Relaxed structures: Pm-3m VTc(100) on Pm-3m RbHgF3(100)

9 cells of VTc(100) on 4 of RbHgF3(100), with [001] along [010]; the film is strained by +0.5% and +0.5% in the plane and −0.1% along its normal. The learned potential PET-MAD placed the film on the substrate, for up to three pairs of terminations. DFT then relaxed up to 6 Å on each side of the interface, with the rest of the substrate held and the rest of the film rigid, and the same atoms of each slab alone.

The interface (60 F, 20 Hg, 20 Rb, 36 Tc and 36 V atoms), relaxed in r2SCAN+rVV10:
172
Lattice="9.059 0 0 0 9.059 0 0 0 46.08" pbc="T T F"
F 2.248 2.269 6.744
F 6.777 2.269 6.744
F 2.248 6.798 6.744
F 6.777 6.798 6.744
Rb 4.517 4.524 7.167
Rb 9.047 4.524 7.167
Rb 4.517 9.053 7.167
Rb 9.047 9.053 7.167
Hg 2.257 2.265 8.962
Hg 6.787 2.265 8.962
Hg 2.257 6.794 8.962
Hg 6.787 6.794 8.962
F 4.523 2.247 9.083
F 9.052 2.247 9.083
F 2.243 4.528 9.081
F 6.773 4.528 9.081
F 4.523 6.776 9.083
F 9.052 6.776 9.083
F 2.243 9.058 9.081
F 6.773 9.058 9.081
F 2.265 2.267 11.235
F 6.794 2.267 11.235
F 2.265 6.796 11.235
F 6.794 6.796 11.235
Rb 4.523 4.522 11.329
Rb 9.053 4.522 11.329
Rb 4.523 9.052 11.329
Rb 9.053 9.052 11.329
F 2.265 0 13.496
F 6.794 0 13.496
F 0 2.265 13.496
Hg 2.265 2.265 13.496
F 4.529 2.265 13.496
Hg 6.794 2.265 13.496
F 2.265 4.529 13.496
F 6.794 4.529 13.496
F 0 6.794 13.496
Hg 2.265 6.794 13.496
F 4.529 6.794 13.496
Hg 6.794 6.794 13.496
Rb 0 0 15.76
Rb 4.529 0 15.76
F 2.265 2.265 15.76
F 6.794 2.265 15.76
Rb 0 4.529 15.76
Rb 4.529 4.529 15.76
F 2.265 6.794 15.76
F 6.794 6.794 15.76
F 2.265 0 18.025
F 6.794 0 18.025
F 0 2.265 18.025
Hg 2.265 2.265 18.025
F 4.529 2.265 18.025
Hg 6.794 2.265 18.025
F 2.265 4.529 18.025
F 6.794 4.529 18.025
F 0 6.794 18.025
Hg 2.265 6.794 18.025
F 4.529 6.794 18.025
Hg 6.794 6.794 18.025
Rb 0 0 20.29
Rb 4.529 0 20.29
F 2.265 2.265 20.29
F 6.794 2.265 20.29
Rb 0 4.529 20.29
Rb 4.529 4.529 20.29
F 2.265 6.794 20.29
F 6.794 6.794 20.29
F 2.265 0 22.555
F 6.794 0 22.555
F 0 2.265 22.555
Hg 2.265 2.265 22.555
F 4.529 2.265 22.555
Hg 6.794 2.265 22.555
F 2.265 4.529 22.555
F 6.794 4.529 22.555
F 0 6.794 22.555
Hg 2.265 6.794 22.555
F 4.529 6.794 22.555
Hg 6.794 6.794 22.555
Rb 0.095 0.019 24.335
Rb 4.46 9.045 24.321
Rb 4.554 4.572 24.726
F 2.345 2.318 24.838
Rb 8.923 4.375 24.824
F 6.877 6.294 24.835
F 2.525 6.929 24.813
F 6.661 2.687 24.852
F 6.802 9.025 25.413
Hg 2.385 1.37 26.941
Hg 7.061 7.305 26.932
Hg 6.632 1.645 26.973
Hg 2.054 7.392 26.977
F 4.281 3.214 27.336
F 4.495 5.954 27.348
F 4.606 8.782 27.306
F 0.03 2.796 27.642
F 8.997 0.151 27.677
F 1.603 4.623 27.685
F 7.428 4.57 27.69
V 7.617 3.017 29.041
V 1.358 3.082 29.046
V 4.506 3.014 29.142
V 7.497 5.854 29.125
V 1.393 9.043 29.072
V 4.522 8.979 29.139
V 7.619 9.015 29.078
V 1.535 5.869 29.163
V 4.514 5.999 29.153
Tc 2.997 1.486 30.451
Tc 6.018 1.46 30.459
Tc 9.031 1.458 30.539
Tc 6.001 4.475 30.545
Tc 3.009 7.507 30.493
Tc 6.012 7.495 30.493
Tc 9.035 7.465 30.497
Tc 3.03 4.492 30.555
Tc 9.054 4.48 30.571
V 1.497 9.009 32.047
V 1.504 2.962 32.063
V 4.518 2.96 32.082
V 7.528 2.963 32.064
V 1.495 6.003 32.086
V 4.52 5.998 32.095
V 7.534 6.002 32.078
V 4.514 9.016 32.063
V 7.532 9.007 32.051
Tc 3.006 1.458 33.48
Tc 6.027 1.458 33.48
Tc 9.046 1.455 33.499
Tc 3.009 4.481 33.507
Tc 6.027 4.48 33.504
Tc 9.048 4.479 33.512
Tc 3.007 7.508 33.488
Tc 6.026 7.505 33.491
Tc 9.047 7.506 33.495
V 1.497 2.97 35.037
V 4.517 2.97 35.037
V 7.537 2.97 35.037
V 1.497 5.99 35.037
V 4.517 5.99 35.037
V 7.537 5.99 35.037
V 1.497 9.01 35.037
V 4.517 9.01 35.037
V 7.537 9.01 35.037
Tc 3.01 1.463 36.478
Tc 6.03 1.463 36.478
Tc 9.05 1.463 36.478
Tc 3.01 4.483 36.478
Tc 6.03 4.483 36.478
Tc 9.05 4.483 36.478
Tc 3.01 7.502 36.478
Tc 6.03 7.502 36.478
Tc 9.05 7.502 36.478
V 1.498 2.974 38.079
V 4.518 2.974 38.079
V 7.537 2.974 38.079
V 1.498 5.993 38.079
V 4.518 5.993 38.079
V 7.537 5.993 38.079
V 1.498 9.013 38.079
V 4.518 9.013 38.079
V 7.537 9.013 38.079
Tc 3.016 1.468 39.356
Tc 6.035 1.468 39.356
Tc 9.055 1.468 39.356
Tc 3.016 4.488 39.356
Tc 6.035 4.488 39.356
Tc 9.055 4.488 39.356
Tc 3.016 7.508 39.356
Tc 6.035 7.508 39.356
Tc 9.055 7.508 39.356

The strained slab of Pm-3m VTc(100) alone (36 Tc and 36 V atoms), relaxed in r2SCAN+rVV10:
72
Lattice="9.059 0 0 0 9.059 0 0 0 24" pbc="T T F"
V 1.509 2.974 6.902
V 4.529 2.974 6.902
V 7.548 2.974 6.902
V 1.509 5.993 6.902
V 4.529 5.993 6.902
V 7.548 5.993 6.902
V 1.509 9.013 6.902
V 4.529 9.013 6.902
V 7.548 9.013 6.902
Tc 0 1.464 8.192
Tc 3.019 1.464 8.192
Tc 6.039 1.464 8.192
Tc 0 4.483 8.192
Tc 3.019 4.483 8.192
Tc 6.039 4.483 8.192
Tc 0 7.503 8.192
Tc 3.019 7.503 8.192
Tc 6.039 7.503 8.192
V 1.51 2.974 9.782
V 4.529 2.974 9.782
V 7.549 2.974 9.782
V 1.51 5.993 9.782
V 4.529 5.993 9.782
V 7.549 5.993 9.782
V 1.51 9.013 9.782
V 4.529 9.013 9.782
V 7.549 9.013 9.782
Tc 0 1.464 11.203
Tc 3.019 1.464 11.203
Tc 6.039 1.464 11.203
Tc 0 4.484 11.203
Tc 3.019 4.484 11.203
Tc 6.039 4.483 11.203
Tc 0 7.503 11.203
Tc 3.019 7.503 11.203
Tc 6.039 7.503 11.203
V 1.509 2.973 12.748
V 4.529 2.973 12.748
V 7.548 2.973 12.748
V 1.509 5.993 12.748
V 4.529 5.993 12.748
V 7.548 5.993 12.748
V 1.509 9.013 12.748
V 4.529 9.013 12.748
V 7.548 9.013 12.748
Tc 0.002 1.466 14.19
Tc 3.022 1.466 14.19
Tc 6.041 1.466 14.19
Tc 0.002 4.486 14.19
Tc 3.022 4.486 14.19
Tc 6.041 4.486 14.19
Tc 0.002 7.505 14.19
Tc 3.022 7.505 14.19
Tc 6.041 7.505 14.19
V 1.51 2.977 15.79
V 4.529 2.977 15.79
V 7.549 2.977 15.79
V 1.51 5.996 15.79
V 4.529 5.996 15.79
V 7.549 5.996 15.79
V 1.51 9.016 15.79
V 4.529 9.016 15.79
V 7.549 9.016 15.79
Tc 0.007 1.472 17.068
Tc 3.027 1.472 17.068
Tc 6.047 1.472 17.068
Tc 0.007 4.491 17.068
Tc 3.027 4.491 17.068
Tc 6.047 4.491 17.068
Tc 0.007 7.511 17.068
Tc 3.027 7.511 17.068
Tc 6.047 7.511 17.068

The interface (60 F, 20 Hg, 20 Rb, 36 Tc and 36 V atoms), relaxed in r2SCAN+rVV10:
172
Lattice="9.059 0 0 0 9.059 0 0 0 46.08" pbc="T T F"
F 2.248 2.269 6.792
F 6.777 2.269 6.792
F 2.248 6.798 6.792
F 6.777 6.798 6.792
Rb 4.517 4.524 7.214
Rb 9.047 4.524 7.214
Rb 4.517 9.053 7.214
Rb 9.047 9.053 7.214
Hg 2.257 2.265 9.01
Hg 6.787 2.265 9.01
Hg 2.257 6.794 9.01
Hg 6.787 6.794 9.01
F 4.523 2.247 9.131
F 9.052 2.247 9.131
F 2.243 4.528 9.129
F 6.773 4.528 9.129
F 4.523 6.776 9.131
F 9.052 6.776 9.131
F 2.243 9.058 9.129
F 6.773 9.058 9.129
F 2.265 2.267 11.283
F 6.794 2.267 11.283
F 2.265 6.796 11.283
F 6.794 6.796 11.283
Rb 4.523 4.522 11.377
Rb 9.053 4.522 11.377
Rb 4.523 9.052 11.377
Rb 9.053 9.052 11.377
F 2.265 0 13.544
F 6.794 0 13.544
F 0 2.265 13.544
Hg 2.265 2.265 13.544
F 4.529 2.265 13.544
Hg 6.794 2.265 13.544
F 2.265 4.529 13.544
F 6.794 4.529 13.544
F 0 6.794 13.544
Hg 2.265 6.794 13.544
F 4.529 6.794 13.544
Hg 6.794 6.794 13.544
Rb 0 0 15.808
Rb 4.529 0 15.808
F 2.265 2.265 15.808
F 6.794 2.265 15.808
Rb 0 4.529 15.808
Rb 4.529 4.529 15.808
F 2.265 6.794 15.808
F 6.794 6.794 15.808
F 2.265 0 18.073
F 6.794 0 18.073
F 0 2.265 18.073
Hg 2.265 2.265 18.073
F 4.529 2.265 18.073
Hg 6.794 2.265 18.073
F 2.265 4.529 18.073
F 6.794 4.529 18.073
F 0 6.794 18.073
Hg 2.265 6.794 18.073
F 4.529 6.794 18.073
Hg 6.794 6.794 18.073
Rb 0 0 20.338
Rb 4.529 0 20.338
F 2.265 2.265 20.338
F 6.794 2.265 20.338
Rb 0 4.529 20.338
Rb 4.529 4.529 20.338
F 2.265 6.794 20.338
F 6.794 6.794 20.338
F 2.265 0 22.603
F 6.794 0 22.603
F 0 2.265 22.603
Hg 2.265 2.265 22.603
F 4.529 2.265 22.603
Hg 6.794 2.265 22.603
F 2.265 4.529 22.603
F 6.794 4.529 22.603
F 0 6.794 22.603
Hg 2.265 6.794 22.603
F 4.529 6.794 22.603
Hg 6.794 6.794 22.603
Rb 4.413 9.057 24.315
Rb 4.639 4.536 24.533
Rb 0.249 0.006 24.723
F 2.518 2.168 24.891
F 6.722 2.726 24.867
Rb 8.881 4.556 24.941
F 6.697 6.374 24.869
F 2.498 6.893 24.892
F 6.695 0.028 25.519
Hg 6.457 1.784 27.012
Hg 3.2 2.343 27.036
Hg 3.202 6.756 27.032
Hg 6.473 7.356 27.016
F 1.945 0.015 27.123
F 4.501 0.024 27.057
F 8.5 0.08 27.252
F 0.393 2.976 27.468
F 5.053 4.563 27.468
F 7.501 4.57 27.489
F 0.389 6.173 27.467
Tc 4.949 3.107 29.03
Tc 7.881 3.158 28.987
Tc 4.947 6.018 29.032
Tc 7.876 5.992 28.984
Tc 1.843 0.034 29.121
Tc 4.828 0.035 29.126
Tc 7.977 0.043 29.152
Tc 1.621 3.045 29.155
Tc 1.615 6.084 29.156
V 3.339 1.538 30.407
V 6.387 1.525 30.384
V 3.256 4.569 30.433
V 3.338 7.599 30.407
V 6.384 7.607 30.383
V 0.344 1.493 30.507
V 6.351 4.565 30.519
V 0.341 7.644 30.506
V 0.331 4.568 30.562
Tc 4.855 0.039 32.022
Tc 1.84 3.059 32.041
Tc 4.85 3.051 31.986
Tc 7.859 3.054 31.997
Tc 1.84 6.076 32.041
Tc 4.848 6.084 31.987
Tc 7.859 6.081 31.996
Tc 1.841 0.038 32.059
Tc 7.861 0.038 32.053
V 3.356 1.551 33.437
V 6.359 1.55 33.433
V 3.345 4.567 33.443
V 3.355 7.582 33.437
V 6.358 7.586 33.432
V 0.326 1.547 33.467
V 0.313 4.568 33.476
V 6.351 4.568 33.46
V 0.325 7.589 33.467
Tc 1.833 0.038 34.992
Tc 4.853 0.038 34.992
Tc 7.872 0.038 34.992
Tc 1.833 3.058 34.992
Tc 4.853 3.058 34.992
Tc 7.872 3.058 34.992
Tc 1.833 6.078 34.992
Tc 4.853 6.078 34.992
Tc 7.872 6.078 34.992
V 0.323 1.55 36.425
V 3.342 1.55 36.425
V 6.362 1.55 36.425
V 0.323 4.569 36.425
V 3.342 4.569 36.425
V 6.362 4.569 36.425
V 0.323 7.589 36.425
V 3.342 7.589 36.425
V 6.362 7.589 36.425
Tc 1.832 0.04 38.02
Tc 4.852 0.04 38.02
Tc 7.872 0.04 38.02
Tc 1.832 3.059 38.02
Tc 4.852 3.059 38.02
Tc 7.872 3.059 38.02
Tc 1.832 6.079 38.02
Tc 4.852 6.079 38.02
Tc 7.872 6.079 38.02
V 0.327 1.55 39.282
V 3.347 1.55 39.282
V 6.367 1.55 39.282
V 0.327 4.57 39.282
V 3.347 4.57 39.282
V 6.367 4.57 39.282
V 0.327 7.589 39.282
V 3.347 7.589 39.282
V 6.367 7.589 39.282

The strained slab of Pm-3m VTc(100) alone (36 Tc and 36 V atoms), relaxed in r2SCAN+rVV10:
72
Lattice="9.059 0 0 0 9.059 0 0 0 24" pbc="T T F"
Tc 1.855 0.036 6.932
Tc 4.875 0.036 6.932
Tc 7.895 0.036 6.932
Tc 1.855 3.056 6.932
Tc 4.875 3.056 6.932
Tc 7.895 3.056 6.932
Tc 1.855 6.076 6.932
Tc 4.875 6.076 6.932
Tc 7.895 6.076 6.932
V 0.343 1.546 8.221
V 3.363 1.546 8.221
V 6.383 1.546 8.221
V 0.343 4.566 8.221
V 3.363 4.566 8.221
V 6.383 4.566 8.221
V 0.343 7.586 8.221
V 3.363 7.586 8.221
V 6.383 7.586 8.221
Tc 1.854 0.036 9.798
Tc 4.873 0.036 9.798
Tc 7.893 0.036 9.798
Tc 1.854 3.056 9.798
Tc 4.873 3.056 9.798
Tc 7.893 3.056 9.798
Tc 1.854 6.076 9.798
Tc 4.873 6.076 9.798
Tc 7.893 6.076 9.798
V 0.344 1.546 11.234
V 3.363 1.546 11.234
V 6.383 1.546 11.234
V 0.344 4.566 11.234
V 3.363 4.566 11.234
V 6.383 4.566 11.234
V 0.344 7.585 11.234
V 3.363 7.585 11.234
V 6.383 7.585 11.234
Tc 1.853 0.036 12.776
Tc 4.873 0.036 12.776
Tc 7.893 0.036 12.776
Tc 1.853 3.056 12.776
Tc 4.873 3.056 12.776
Tc 7.893 3.056 12.776
Tc 1.853 6.076 12.776
Tc 4.873 6.076 12.776
Tc 7.893 6.076 12.776
V 0.343 1.548 14.21
V 3.363 1.548 14.21
V 6.383 1.548 14.21
V 0.343 4.567 14.21
V 3.363 4.567 14.21
V 6.383 4.567 14.21
V 0.343 7.587 14.21
V 3.363 7.587 14.21
V 6.383 7.587 14.21
Tc 1.853 0.038 15.804
Tc 4.872 0.038 15.804
Tc 7.892 0.038 15.804
Tc 1.853 3.057 15.804
Tc 4.872 3.057 15.804
Tc 7.892 3.057 15.804
Tc 1.853 6.077 15.804
Tc 4.872 6.077 15.804
Tc 7.892 6.077 15.804
V 0.347 1.548 17.066
V 3.367 1.548 17.066
V 6.387 1.548 17.066
V 0.347 4.568 17.066
V 3.367 4.568 17.066
V 6.387 4.568 17.066
V 0.347 7.587 17.066
V 3.367 7.587 17.066
V 6.387 7.587 17.066
